Relaxed surfaces of BaSrZrTiN4 (P4mm)

Miller indices refer to the conventional cell with roughly a = 4.0 Å, c = 8.2 Å. A slab's termination, or an adsorbate's site, needn't be the most stable one. Unless it was free, the lattice is the bulk crystal's, which may come from another functional.

A (001) slab (2 Ba, 8 N, 2 Sr, 2 Ti and 2 Zr atoms), relaxed in r2SCAN with the first 5 atoms held:
16
Lattice="4.0206 0 0 0 4.0206 0 0 0 29.5566" pbc="T T F"
Ti 2.01 2.01 11.576
N 2.01 2.01 13.389
Ba 0 0 13.518
Sr 2.01 2.01 16.039
N 0 0 16.273
Sr 2.01 2.01 7.903
N 0 0 8.137
Zr 0 0 10.141
N 2.01 0 10.967
N 0 2.01 10.967
Zr 0 0 18.288
N 2.01 0 19.111
N 0 2.01 19.111
Ti 2.01 2.01 19.712
N 2.01 2.01 21.506
Ba 0 0 21.71

A (110) slab (4 Ba, 16 N, 4 Sr, 4 Ti and 4 Zr atoms), relaxed in r2SCAN:
32
Lattice="5.6859 0 0 0 8.139 0 0 0 27.1719" pbc="T T F"
N 0.919 3.545 8.31
Ba 2.867 6.843 9.157
Zr 2.645 3.2 9.348
N 0.089 6.638 9.34
Sr 0.02 1.155 9.406
Ti 0.116 4.771 9.491
N 2.721 1.272 9.679
N 4.29 4.104 10.614
N 1.492 4.267 10.827
Ti 2.928 4.824 12.123
N 2.941 6.621 12.08
Ba 0.092 6.783 12.136
Sr 2.911 1.088 12.21
N 0.023 1.375 12.206
Zr 0.04 3.369 12.21
N 1.479 4.207 13.611
N 4.322 4.207 13.561
Sr 0.068 1.088 14.961
N 2.866 1.375 14.966
Zr 2.883 3.369 14.962
Ti 0.085 4.824 15.049
Ba 2.935 6.783 15.036
N 0.098 6.621 15.092
N 4.335 4.267 16.345
N 1.448 4.104 16.558
N 5.564 1.272 17.493
Ti 2.959 4.771 17.681
Sr 2.863 1.155 17.765
Zr 5.487 3.2 17.823
N 2.932 6.638 17.832
Ba 0.024 6.843 18.015
N 3.762 3.545 18.862

A (100) slab (3 Ba, 12 N, 3 Sr, 3 Ti and 3 Zr atoms), relaxed in r2SCAN with the first 8 atoms held:
24
Lattice="4.0206 0 0 0 8.139 0 0 0 25.8514" pbc="T T F"
N 0 1.316 11.921
Zr 0 3.329 11.921
N 2.01 4.15 11.921
Ba 0 6.699 11.921
Sr 2.01 1.081 13.931
N 0 4.15 13.931
Ti 2.01 4.757 13.931
N 2.01 6.57 13.931
N 2.01 3.997 7.912
Ba 0 6.806 7.925
Zr 0 3.153 8.009
N 0 1.233 8.39
N 2.01 6.544 9.719
Ti 2.01 4.707 9.814
N 0 4.116 9.877
Sr 2.01 1.063 9.979
Ba 0 6.69 15.95
Zr 0 3.379 16.027
N 2.01 4.212 15.966
N 0 1.335 16.097
Sr 2.01 1.012 17.745
N 2.01 6.649 17.743
Ti 2.01 4.878 17.883
N 0 4.204 17.985

A (101) slab (3 Ba, 12 N, 3 Sr, 3 Ti and 3 Zr atoms), relaxed in r2SCAN with the first 8 atoms held:
24
Lattice="4.0206 0 0 0 9.0779 0 0 0 25.9285" pbc="T T F"
Ba 0 4.225 11.505
N 0 1.05 12.178
Ti 2.01 1.594 12.447
N 0 6.696 12.725
N 2.01 3.219 13.25
Zr 0 8.501 13.617
N 2.01 0.159 13.98
Sr 2.01 5.596 14.424
Ba 0 6.066 8.075
N 0 2.885 8.532
Ti 2.01 3.237 8.909
N 2.01 5.026 9.452
N 0 8.247 9.507
Zr 0 1.1 9.962
N 2.01 1.96 10.371
Sr 2.01 7.379 10.882
Ba 0 2.354 15.096
N 0 8.298 15.778
Ti 2.01 8.929 16.159
N 0 4.894 16.502
N 2.01 1.546 16.724
Zr 0 6.853 17.219
N 2.01 7.369 17.596
Sr 2.01 3.851 17.67
